Relaxed structures: I-42d CuInSe2(101) on P63/m Si3N4(11-20)

2 cells of CuInSe2(101) on 2 of Si3N4(11-20), with [010] along [0001]; the film is strained by +1.4% and +0.3% in the plane and −0.8% along its normal. The learned potential PET-MAD placed the film on the substrate, for up to three pairs of terminations. DFT then relaxed up to 6 Å on each side of the interface, with the rest of the substrate held and the rest of the film rigid, and the same atoms of each slab alone.

The interface (20 Cu, 20 In, 80 N, 40 Se and 60 Si atoms), relaxed in r2SCAN+rVV10:
220
Lattice="5.8054 0 0 0 13.1585 0 0 0 60.48" pbc="T T F"
N 2.175 8.691 7.802
N 5.078 8.691 7.802
Si 0.724 8.297 8.38
Si 3.627 8.297 8.38
N 0.724 6.361 8.666
N 3.627 6.361 8.666
N 0.724 2.195 9.104
N 3.627 2.195 9.104
Si 2.176 5.62 9.081
Si 5.078 5.62 9.081
Si 2.176 2.518 9.778
Si 5.078 2.518 9.778
N 2.175 4.357 10.14
N 5.078 4.357 10.14
N 0.725 8.643 10.224
N 3.627 8.643 10.224
Si 0.727 10.052 11.077
Si 3.63 10.052 11.077
N 2.178 10.934 11.277
N 5.081 10.934 11.277
N 2.176 2.006 11.534
N 5.079 2.006 11.534
Si 0.727 7.56 11.518
Si 3.63 7.56 11.518
N 2.179 6.654 11.644
N 5.081 6.654 11.644
Si 2.177 4.881 11.745
Si 5.079 4.881 11.745
Si 0.725 1.583 12.329
Si 3.627 1.583 12.329
N 0.725 4.542 12.59
N 3.628 4.542 12.59
Si 2.176 12.086 12.623
Si 5.079 12.086 12.623
N 0.724 12.981 12.555
N 3.627 12.981 12.555
N 0.727 8.869 12.808
N 3.63 8.869 12.808
Si 2.178 9.284 13.768
Si 5.081 9.284 13.768
N 0.726 2.193 13.962
N 3.628 2.193 13.962
N 2.177 10.965 13.962
N 5.08 10.965 13.962
Si 0.726 3.907 14.178
Si 3.628 3.907 14.178
N 2.177 4.407 14.985
N 5.08 4.407 14.985
Si 0.726 1.149 15.34
Si 3.628 1.149 15.34
N 2.177 8.551 15.333
N 5.08 8.551 15.333
N 2.177 0.201 15.368
N 5.08 0.201 15.368
Si 2.177 11.636 15.555
Si 5.08 11.636 15.555
Si 0.726 8.101 16.169
Si 3.628 8.101 16.169
Si 2.177 5.43 16.384
Si 5.08 5.43 16.384
N 0.726 6.378 16.355
N 3.628 6.378 16.355
N 0.726 11.187 16.391
N 3.628 11.187 16.391
N 0.726 2.172 16.739
N 3.628 2.172 16.739
Si 2.177 2.672 17.546
Si 5.08 2.672 17.546
N 2.177 4.386 17.761
N 5.08 4.386 17.761
N 0.726 8.772 17.761
N 3.628 8.772 17.761
Si 0.726 10.487 17.976
Si 3.628 10.487 17.976
N 2.177 10.986 18.783
N 5.08 10.986 18.783
N 2.177 1.972 19.131
N 5.08 1.972 19.131
Si 0.726 7.729 19.138
Si 3.628 7.729 19.138
N 2.177 6.78 19.167
N 5.08 6.78 19.167
Si 2.177 5.057 19.353
Si 5.08 5.057 19.353
Si 0.726 1.522 19.967
Si 3.628 1.522 19.967
N 0.726 4.608 20.189
N 3.628 4.608 20.189
Si 2.177 12.009 20.182
Si 5.08 12.009 20.182
N 0.726 12.958 20.154
N 3.628 12.958 20.154
N 0.726 8.752 20.537
N 3.628 8.752 20.537
Si 2.177 9.251 21.344
Si 5.08 9.251 21.344
N 2.176 10.958 21.547
N 0.728 2.187 21.553
N 3.622 2.196 21.56
N 5.08 10.958 21.554
Si 0.746 3.885 21.781
Si 3.603 3.9 21.786
N 2.163 4.46 22.582
N 5.09 4.281 22.757
N 2.173 0.163 22.941
N 5.075 0.174 22.927
Si 0.732 1.09 22.909
Si 3.613 1.095 22.918
N 2.19 8.547 22.909
N 5.073 8.529 22.905
Si 2.177 11.588 23.174
Si 5.078 11.598 23.182
Si 0.732 8.248 23.739
Si 3.627 8.159 23.809
N 3.62 6.408 23.92
N 0.729 11.139 23.983
N 3.623 11.146 23.985
Si 2.206 5.408 24.052
Si 5.064 5.535 24.105
N 0.753 6.467 24.159
N 0.731 2.179 24.255
N 3.608 2.176 24.274
Si 5.074 2.994 24.46
Si 2.158 2.602 25.239
N 0.725 8.805 25.341
N 2.179 4.332 25.373
N 5.06 4.383 25.362
N 3.652 8.786 25.386
Si 0.734 10.573 25.694
Si 3.63 10.556 25.679
Si 0.767 7.316 26.096
N 2.183 10.976 26.437
N 5.083 11.025 26.388
N 5.103 6.669 26.609
N 2.237 6.721 26.654
Si 3.698 7.702 26.722
Si 2.161 4.976 27.031
Se 2.005 1.438 27.113
Si 5.088 4.938 27.05
N 0.727 4.528 27.779
Cu 4.943 12.275 27.764
N 3.613 4.613 27.85
Cu 2.148 11.22 28.323
Se 3.842 8.666 28.754
In 3.155 2.74 29.253
Cu 3.717 6.129 29.3
Se 4.385 0.408 29.504
Cu 0.238 4.854 29.645
Se 1.342 6.915 29.918
In 0.233 9.211 30.182
Se 1.756 11.26 30.615
Se 4.347 4.386 31.097
In 0.202 0.142 31.476
In 3.207 6.785 31.757
Se 1.792 2.095 31.952
Se 4.562 8.867 32.358
Cu 0.344 3.828 32.731
Cu 2.978 10.649 32.675
Se 1.434 5.935 33.384
Se 4.336 12.514 33.384
Cu 3.074 1.33 34.021
Cu 0.171 7.909 34.021
Se 4.506 3.224 34.51
Se 1.603 9.804 34.51
In 3.075 5.269 35.314
In 0.172 11.849 35.314
Se 1.781 0.663 35.95
Se 4.684 7.243 35.95
In 0.17 2.632 36.595
In 3.073 9.211 36.595
Se 1.6 4.683 37.392
Se 4.503 11.262 37.392
Cu 3.075 0.004 37.881
Cu 0.172 6.583 37.881
Se 4.336 1.973 38.523
Se 1.434 8.552 38.523
Cu 3.074 3.946 39.16
Cu 0.171 10.526 39.16
Se 4.506 5.841 39.648
Se 1.603 12.421 39.648
In 0.172 1.307 40.453
In 3.075 7.886 40.453
Se 1.781 3.28 41.089
Se 4.684 9.86 41.089
In 0.17 5.249 41.733
In 3.073 11.828 41.733
Se 4.503 0.72 42.53
Se 1.6 7.299 42.53
Cu 3.075 2.621 43.02
Cu 0.172 9.2 43.02
Se 4.336 4.59 43.662
Se 1.434 11.169 43.662
Cu 3.074 6.563 44.298
Cu 0.171 13.143 44.298
Se 1.603 1.879 44.787
Se 4.506 8.458 44.787
In 0.172 3.924 45.591
In 3.075 10.503 45.591
Se 1.781 5.897 46.228
Se 4.684 12.476 46.228
In 3.073 1.286 46.872
In 0.17 7.866 46.872
Se 4.501 3.322 47.66
Se 1.598 9.902 47.66
Cu 3.089 5.235 48.181
Cu 0.186 11.814 48.181
Se 1.457 0.623 48.802
Se 4.359 7.202 48.802
Cu 0.032 2.496 49.51
Cu 2.935 9.075 49.51
Se 1.488 4.452 49.833
Se 4.391 11.031 49.833
In 3.095 0.004 50.787
In 0.193 6.583 50.787
In 3.511 4.033 51.343
In 0.609 10.612 51.343
Se 4.762 1.833 51.55
Se 1.859 8.412 51.55
Se 4.461 5.897 52.714
Se 1.559 12.477 52.714

The strained slab of I-42d CuInSe2(101) alone (20 Cu, 20 In and 40 Se atoms), relaxed in r2SCAN+rVV10:
80
Lattice="5.8054 0 0 0 13.1585 0 0 0 38.4" pbc="T T F"
Se 1.748 3.326 6.799
Se 4.653 9.905 6.797
Cu 0.137 1.927 7.527
Cu 3.041 8.507 7.526
Cu 0.436 4.625 8.17
Cu 3.332 11.191 8.17
Se 4.371 0.46 8.29
Se 1.469 7.04 8.29
In 2.949 2.603 8.96
In 0.045 9.182 8.961
Se 4.581 4.532 9.774
Se 1.676 11.111 9.777
In 0.129 0.007 10.348
In 3.033 6.584 10.348
Se 1.606 2.005 11.148
Se 4.509 8.584 11.149
Cu 0.169 3.878 11.641
Cu 3.073 10.457 11.642
Se 1.425 5.843 12.275
Se 4.327 12.423 12.275
Cu 3.065 1.238 12.912
Cu 0.162 7.817 12.912
Se 4.497 3.133 13.401
Se 1.595 9.712 13.401
In 3.066 5.178 14.205
In 0.164 11.757 14.205
Se 1.772 0.572 14.842
Se 4.675 7.151 14.842
In 0.161 2.54 15.486
In 3.064 9.12 15.486
Se 1.591 4.591 16.283
Se 4.494 11.17 16.283
Cu 0.164 6.491 16.772
Cu 3.066 13.071 16.772
Se 4.327 1.881 17.414
Se 1.425 8.46 17.414
Cu 3.065 3.855 18.051
Cu 0.162 10.434 18.051
Se 4.497 5.749 18.54
Se 1.595 12.329 18.54
In 0.164 1.215 19.344
In 3.066 7.794 19.344
Se 1.772 3.188 19.98
Se 4.675 9.768 19.98
In 0.161 5.157 20.625
In 3.064 11.736 20.625
Se 4.494 0.628 21.422
Se 1.591 7.208 21.422
Cu 3.066 2.529 21.911
Cu 0.164 9.108 21.911
Se 4.327 4.498 22.553
Se 1.425 11.077 22.553
Cu 3.065 6.471 23.19
Cu 0.162 13.051 23.19
Se 1.595 1.787 23.678
Se 4.497 8.366 23.678
In 0.164 3.832 24.483
In 3.066 10.411 24.483
Se 1.772 5.805 25.119
Se 4.675 12.385 25.119
In 3.064 1.195 25.764
In 0.161 7.774 25.764
Se 4.492 3.23 26.551
Se 1.59 9.81 26.551
Cu 3.08 5.143 27.072
Cu 0.178 11.723 27.072
Se 1.448 0.531 27.693
Se 4.351 7.11 27.693
Cu 0.023 2.404 28.401
Cu 2.926 8.983 28.401
Se 1.479 4.36 28.724
Se 4.382 10.939 28.724
In 0.184 6.492 29.678
In 3.087 13.071 29.678
In 3.502 3.941 30.234
In 0.6 10.521 30.234
Se 4.753 1.741 30.442
Se 1.851 8.32 30.442
Se 4.453 5.806 31.605
Se 1.55 12.385 31.605

The interface (20 Cu, 20 In, 80 N, 40 Se and 60 Si atoms), relaxed in r2SCAN+rVV10:
220
Lattice="5.8054 0 0 0 13.1585 0 0 0 60.48" pbc="T T F"
N 2.175 8.691 7.605
N 5.078 8.691 7.605
Si 0.724 8.297 8.183
Si 3.627 8.297 8.183
N 0.724 6.361 8.469
N 3.627 6.361 8.469
N 0.724 2.195 8.907
N 3.627 2.195 8.907
Si 2.176 5.62 8.884
Si 5.078 5.62 8.884
Si 2.176 2.518 9.581
Si 5.078 2.518 9.581
N 2.175 4.357 9.943
N 5.078 4.357 9.943
N 0.725 8.643 10.027
N 3.627 8.643 10.027
Si 0.727 10.052 10.88
Si 3.63 10.052 10.88
N 2.178 10.934 11.08
N 5.081 10.934 11.08
N 2.176 2.006 11.337
N 5.079 2.006 11.337
Si 0.727 7.56 11.321
Si 3.63 7.56 11.321
N 2.179 6.654 11.447
N 5.081 6.654 11.447
Si 2.177 4.881 11.548
Si 5.079 4.881 11.548
Si 0.725 1.583 12.132
Si 3.627 1.583 12.132
N 0.725 4.542 12.393
N 3.628 4.542 12.393
Si 2.176 12.086 12.426
Si 5.079 12.086 12.426
N 0.724 12.981 12.358
N 3.627 12.981 12.358
N 0.727 8.869 12.611
N 3.63 8.869 12.611
Si 2.178 9.284 13.571
Si 5.081 9.284 13.571
N 0.726 2.193 13.765
N 3.628 2.193 13.765
N 2.177 10.965 13.765
N 5.08 10.965 13.765
Si 0.726 3.907 13.981
Si 3.628 3.907 13.981
N 2.177 4.407 14.788
N 5.08 4.407 14.788
Si 0.726 1.149 15.143
Si 3.628 1.149 15.143
N 2.177 8.551 15.136
N 5.08 8.551 15.136
N 2.177 0.201 15.171
N 5.08 0.201 15.171
Si 2.177 11.636 15.358
Si 5.08 11.636 15.358
Si 0.726 8.101 15.972
Si 3.628 8.101 15.972
Si 2.177 5.43 16.187
Si 5.08 5.43 16.187
N 0.726 6.378 16.158
N 3.628 6.378 16.158
N 0.726 11.187 16.194
N 3.628 11.187 16.194
N 0.726 2.172 16.542
N 3.628 2.172 16.542
Si 2.177 2.672 17.349
Si 5.08 2.672 17.349
N 2.177 4.386 17.564
N 5.08 4.386 17.564
N 0.726 8.772 17.564
N 3.628 8.772 17.564
Si 0.726 10.487 17.779
Si 3.628 10.487 17.779
N 2.177 10.986 18.586
N 5.08 10.986 18.586
N 2.177 1.972 18.934
N 5.08 1.972 18.934
Si 0.726 7.729 18.941
Si 3.628 7.729 18.941
N 2.177 6.78 18.97
N 5.08 6.78 18.97
Si 2.177 5.057 19.156
Si 5.08 5.057 19.156
Si 0.726 1.522 19.77
Si 3.628 1.522 19.77
N 0.726 4.608 19.992
N 3.628 4.608 19.992
Si 2.177 12.009 19.985
Si 5.08 12.009 19.985
N 0.726 12.958 19.957
N 3.628 12.958 19.957
N 0.726 8.752 20.34
N 3.628 8.752 20.34
Si 2.177 9.251 21.147
Si 5.08 9.251 21.147
N 0.749 2.172 21.344
N 3.599 2.177 21.345
N 2.165 10.96 21.351
N 5.086 10.961 21.355
Si 0.731 3.88 21.586
Si 3.615 3.887 21.59
N 2.169 4.436 22.381
N 5.079 4.161 22.539
N 5.077 0.19 22.737
Si 0.743 1.106 22.707
Si 3.609 1.108 22.706
N 2.169 8.597 22.736
N 5.08 8.587 22.747
N 2.177 0.166 22.76
Si 2.163 11.6 22.967
Si 5.081 11.62 22.968
Si 0.735 8.228 23.617
Si 3.61 8.166 23.564
N 3.595 6.432 23.748
Si 2.162 5.453 23.794
N 0.752 6.476 23.801
N 0.719 11.2 23.824
N 3.62 11.156 23.756
N 0.745 2.219 24.036
N 3.619 2.215 24.046
Si 5.085 3.115 24.051
Si 5.074 5.821 24.379
Si 2.183 2.679 24.951
N 5.084 4.319 25.187
N 2.154 4.409 25.194
N 3.617 8.803 25.163
N 0.712 8.891 25.223
Si 3.622 10.538 25.393
Si 0.702 10.689 25.542
N 5.044 6.582 26.051
N 2.232 11.052 26.249
N 4.992 11.128 26.216
Si 0.644 7.685 26.418
Si 3.673 7.671 26.422
N 2.164 6.846 26.608
Si 5.033 4.86 26.819
Si 2.156 5.06 26.845
Se 2.004 1.574 26.953
In 3.531 12.399 27.475
N 3.592 4.595 27.65
N 0.681 4.761 27.668
Se 5.081 8.396 28.191
Se 5.009 0.712 29.066
In 3.432 2.807 29.097
In 0.31 5.895 29.486
Se 2.256 7.49 29.758
Se 2.203 11.689 30.242
In 0.985 9.553 30.608
Se 4.654 4.501 30.947
Cu 0.543 0.165 31.018
Se 1.949 2.072 31.51
Cu 3.675 6.612 31.475
Se 4.675 8.787 31.895
Cu 3.194 10.796 32.285
Cu 0.651 3.806 32.43
Se 4.91 12.5 32.842
Se 1.895 5.845 32.967
In 3.421 1.346 33.686
In 0.518 7.925 33.686
Se 5.03 3.319 34.322
Se 2.127 9.898 34.322
In 3.419 5.287 34.967
In 0.516 11.867 34.967
Se 1.946 0.759 35.764
Se 4.849 7.338 35.764
Cu 0.518 2.659 36.253
Cu 3.421 9.238 36.253
Se 1.78 4.628 36.895
Se 4.682 11.207 36.895
Cu 3.42 0.022 37.532
Cu 0.517 6.602 37.532
Se 4.852 1.917 38.021
Se 1.949 8.496 38.021
In 3.421 3.962 38.825
In 0.518 10.542 38.825
Se 5.03 5.936 39.461
Se 2.127 12.515 39.461
In 0.516 1.325 40.106
In 3.419 7.904 40.106
Se 1.946 3.376 40.903
Se 4.849 9.955 40.903
Cu 0.518 5.276 41.392
Cu 3.421 11.855 41.392
Se 4.682 0.666 42.034
Se 1.78 7.245 42.034
Cu 3.42 2.639 42.671
Cu 0.517 9.219 42.671
Se 4.852 4.534 43.159
Se 1.949 11.113 43.159
In 0.518 0 43.963
In 3.421 6.579 43.963
Se 2.127 1.973 44.6
Se 5.03 8.552 44.6
In 0.516 3.942 45.244
In 3.419 10.521 45.244
Se 1.946 5.992 46.041
Se 4.849 12.572 46.041
Cu 3.421 1.313 46.531
Cu 0.518 7.893 46.531
Se 4.682 3.283 47.172
Se 1.78 9.862 47.172
Cu 3.42 5.256 47.809
Cu 0.517 11.835 47.809
Se 1.959 0.547 48.295
Se 4.862 7.126 48.295
In 0.479 2.535 49.107
In 3.382 9.115 49.107
Se 2.029 4.585 49.662
Se 4.932 11.165 49.662
In 0.4 6.515 50.484
In 3.303 13.094 50.484
Se 4.715 2.084 51.147
Se 1.812 8.663 51.147
Cu 3.67 4.539 51.291
Cu 0.767 11.119 51.291
Cu 0.494 0.613 51.882
Cu 3.396 7.192 51.882
Se 5.014 5.813 52.655
Se 2.111 12.393 52.655

The strained slab of I-42d CuInSe2(101) alone (20 Cu, 20 In and 40 Se atoms), relaxed in r2SCAN+rVV10:
80
Lattice="5.8054 0 0 0 13.1585 0 0 0 38.4" pbc="T T F"
Se 1.675 2.751 6.793
Se 4.578 9.33 6.793
Se 4.88 0.24 7.959
Se 1.978 6.82 7.959
In 0.73 4.616 8.169
In 3.633 11.195 8.169
In 3.21 2.069 8.721
In 0.308 8.648 8.721
Se 4.509 4.198 9.674
Se 1.606 10.777 9.674
Cu 3.057 6.154 9.996
Cu 0.154 12.733 9.996
Se 1.576 1.45 10.703
Se 4.478 8.029 10.703
Cu 0.305 3.416 11.324
Cu 3.207 9.995 11.324
Se 1.714 5.329 11.842
Se 4.617 11.908 11.842
In 3.188 0.783 12.638
In 0.285 7.362 12.638
Se 4.797 2.756 13.274
Se 1.894 9.336 13.274
In 3.186 4.725 13.919
In 0.283 11.304 13.919
Se 1.713 0.197 14.716
Se 4.616 6.776 14.716
Cu 0.285 2.097 15.205
Cu 3.188 8.676 15.205
Se 1.546 4.066 15.847
Se 4.449 10.645 15.847
Cu 0.284 6.039 16.484
Cu 3.186 12.619 16.484
Se 4.619 1.355 16.972
Se 1.716 7.934 16.972
In 3.188 3.4 17.776
In 0.285 9.979 17.776
Se 4.797 5.373 18.413
Se 1.894 11.953 18.413
In 0.283 0.763 19.057
In 3.186 7.342 19.057
Se 1.713 2.813 19.854
Se 4.616 9.393 19.854
Cu 0.285 4.714 20.344
Cu 3.188 11.293 20.344
Se 4.449 0.103 20.985
Se 1.546 6.683 20.985
Cu 3.186 2.077 21.622
Cu 0.284 8.656 21.622
Se 4.619 3.972 22.111
Se 1.716 10.551 22.111
In 3.188 6.017 22.915
In 0.285 12.596 22.915
Se 1.894 1.411 23.552
Se 4.797 7.99 23.552
In 0.283 3.38 24.196
In 3.186 9.959 24.196
Se 1.713 5.43 24.993
Se 4.616 12.009 24.993
Cu 3.188 0.751 25.482
Cu 0.285 7.33 25.482
Se 4.449 2.72 26.124
Se 1.546 9.3 26.124
Cu 3.186 4.694 26.761
Cu 0.284 11.273 26.761
Se 4.628 6.564 27.247
Se 1.726 13.143 27.247
In 0.246 1.973 28.059
In 3.149 8.553 28.059
Se 1.796 4.023 28.613
Se 4.699 10.602 28.613
In 0.167 5.952 29.436
In 3.07 12.531 29.436
Se 4.482 1.522 30.099
Se 1.579 8.101 30.099
Cu 3.437 3.977 30.242
Cu 0.534 10.556 30.242
Cu 0.261 0.051 30.834
Cu 3.163 6.63 30.834
Se 4.781 5.251 31.607
Se 1.878 11.83 31.607

The interface (20 Cu, 20 In, 80 N, 40 Se and 60 Si atoms), relaxed in r2SCAN+rVV10:
220
Lattice="5.8054 0 0 0 13.1585 0 0 0 60.48" pbc="T T F"
N 2.174 0.31 7.191
N 5.076 0.31 7.191
Si 0.723 1.399 7.183
Si 3.625 1.399 7.183
Si 2.177 12.026 8.009
Si 5.08 12.026 8.009
N 0.725 11.304 8.395
N 3.628 11.304 8.395
N 0.723 2.19 8.689
N 3.626 2.19 8.689
Si 2.175 2.754 9.525
Si 5.078 2.754 9.525
N 2.178 4.4 9.743
N 5.081 4.4 9.743
N 0.726 8.762 9.703
N 3.628 8.762 9.703
Si 0.726 10.371 10.017
Si 3.628 10.371 10.017
N 2.176 11.067 10.694
N 5.079 11.067 10.694
N 2.176 1.888 11.054
N 5.079 1.888 11.054
Si 0.725 7.73 11.052
Si 3.628 7.73 11.052
N 2.176 6.799 11.165
N 5.078 6.799 11.165
Si 2.176 5.08 11.292
Si 5.079 5.08 11.292
Si 0.725 1.514 11.911
Si 3.628 1.514 11.911
N 0.725 12.953 12.135
N 3.628 12.953 12.135
N 0.725 4.628 12.162
N 3.627 4.628 12.162
Si 2.177 12.023 12.155
Si 5.079 12.023 12.155
N 0.725 8.768 12.498
N 3.628 8.768 12.498
Si 2.177 9.241 13.289
Si 5.08 9.241 13.289
N 0.726 2.193 13.506
N 3.628 2.193 13.506
N 2.177 10.965 13.506
N 5.08 10.965 13.506
Si 0.726 3.907 13.721
Si 3.628 3.907 13.721
N 2.177 4.407 14.528
N 5.08 4.407 14.528
N 2.177 0.201 14.912
N 5.08 0.201 14.912
Si 0.726 1.149 14.883
Si 3.628 1.149 14.883
N 2.177 8.551 14.876
N 5.08 8.551 14.876
Si 2.177 11.636 15.098
Si 5.08 11.636 15.098
Si 0.726 8.101 15.712
Si 3.628 8.101 15.712
Si 2.177 5.43 15.927
Si 5.08 5.43 15.927
N 0.726 6.378 15.898
N 3.628 6.378 15.898
N 0.726 11.187 15.934
N 3.628 11.187 15.934
N 0.726 2.172 16.282
N 3.628 2.172 16.282
Si 2.177 2.672 17.089
Si 5.08 2.672 17.089
N 2.177 4.386 17.304
N 5.08 4.386 17.304
N 0.726 8.772 17.304
N 3.628 8.772 17.304
Si 0.726 10.487 17.52
Si 3.628 10.487 17.52
N 2.177 10.986 18.327
N 5.08 10.986 18.327
N 2.177 1.972 18.675
N 5.08 1.972 18.675
N 2.177 6.78 18.71
N 5.08 6.78 18.71
Si 0.726 7.729 18.681
Si 3.628 7.729 18.681
Si 2.177 5.057 18.897
Si 5.08 5.057 18.897
Si 0.726 1.522 19.511
Si 3.628 1.522 19.511
N 0.726 4.608 19.733
N 3.628 4.608 19.733
Si 2.177 12.009 19.726
Si 5.08 12.009 19.726
N 0.726 12.958 19.697
N 3.628 12.958 19.697
N 0.726 8.752 20.081
N 3.628 8.752 20.081
Si 2.177 9.251 20.888
Si 5.08 9.251 20.888
N 0.723 2.187 21.148
N 3.626 2.194 21.09
N 2.174 10.971 21.098
N 5.08 10.972 21.102
Si 0.725 3.919 21.313
Si 3.627 3.912 21.314
N 2.172 4.376 22.122
N 5.082 4.372 22.125
Si 3.621 1.156 22.449
N 2.18 0.204 22.51
N 5.064 0.206 22.515
Si 0.72 1.1 22.486
N 2.175 8.555 22.461
N 5.077 8.559 22.468
Si 2.177 11.631 22.686
Si 5.069 11.631 22.694
Si 0.725 8.092 23.321
Si 3.624 8.081 23.318
N 0.723 6.375 23.415
N 3.627 6.361 23.419
Si 2.169 5.449 23.522
Si 5.082 5.45 23.523
N 3.619 11.226 23.534
N 0.725 11.262 23.544
N 3.613 2.195 23.844
N 0.719 1.929 24.165
Si 2.235 2.831 24.666
Si 4.999 2.825 24.654
N 2.136 4.458 24.912
N 5.107 4.451 24.911
N 0.738 8.747 24.893
N 3.606 8.718 24.894
Si 0.719 10.411 25.064
Si 3.622 10.381 25.058
N 5.057 10.967 25.849
N 2.188 10.946 25.902
Si 0.705 1.186 26.035
N 5.013 1.94 26.201
N 2.205 1.962 26.233
Si 3.618 1.45 26.998
N 0.693 12.958 27.033
Si 2.155 12.025 27.179
Si 5.066 11.897 27.281
N 3.619 12.941 27.341
Se 5.123 4.678 28.253
Cu 5.373 10.16 28.682
Cu 3.599 3.102 28.8
Se 1.765 10.962 29.198
Cu 3.874 5.951 29.714
Se 4.941 8.184 29.948
Se 2.032 1.944 29.988
Cu 1.013 13.018 30.041
In 0.437 4.091 30.522
In 3.802 10.513 30.7
Se 2.246 5.802 31.389
Se 5.156 12.587 31.596
In 0.736 7.89 31.985
In 3.575 1.42 32.084
Se 5.088 3.398 32.795
Se 2.204 9.906 32.778
Cu 3.615 5.241 33.316
Cu 0.793 11.757 33.361
Se 1.978 0.621 33.95
Se 4.881 7.2 33.95
Cu 0.716 2.594 34.587
Cu 3.618 9.173 34.587
Se 2.148 4.489 35.075
Se 5.051 11.068 35.075
In 0.717 6.534 35.879
In 3.62 13.113 35.879
Se 5.229 1.928 36.516
Se 2.326 8.507 36.516
In 3.618 3.897 37.16
In 0.715 10.476 37.16
Se 5.048 5.947 37.957
Se 2.145 12.526 37.957
Cu 0.717 1.268 38.447
Cu 3.62 7.848 38.447
Se 1.978 3.237 39.088
Se 4.881 9.817 39.088
Cu 0.716 5.211 39.725
Cu 3.618 11.79 39.725
Se 5.051 0.526 40.214
Se 2.148 7.106 40.214
In 3.62 2.572 41.018
In 0.717 9.151 41.018
Se 5.229 4.545 41.654
Se 2.326 11.124 41.654
In 3.618 6.513 42.299
In 0.715 13.093 42.299
Se 2.145 1.985 43.096
Se 5.048 8.564 43.096
Cu 0.717 3.885 43.585
Cu 3.62 10.464 43.585
Se 1.978 5.854 44.227
Se 4.881 12.433 44.227
Cu 3.618 1.248 44.864
Cu 0.716 7.828 44.864
Se 5.051 3.143 45.353
Se 2.148 9.723 45.353
In 3.62 5.188 46.157
In 0.717 11.768 46.157
Se 2.326 0.582 46.793
Se 5.229 7.162 46.793
In 0.715 2.551 47.438
In 3.618 9.13 47.438
Se 2.143 4.587 48.226
Se 5.046 11.166 48.226
Cu 0.731 6.5 48.746
Cu 3.634 13.079 48.746
Se 4.904 1.887 49.367
Se 2.001 8.466 49.367
Cu 3.48 3.76 50.075
Cu 0.577 10.34 50.075
Se 4.936 5.716 50.398
Se 2.033 12.296 50.398
In 0.738 1.269 51.353
In 3.64 7.848 51.353
In 1.153 5.298 51.908
In 4.056 11.877 51.908
Se 2.404 3.097 52.116
Se 5.307 9.677 52.116
Se 5.006 0.583 53.279
Se 2.104 7.162 53.279
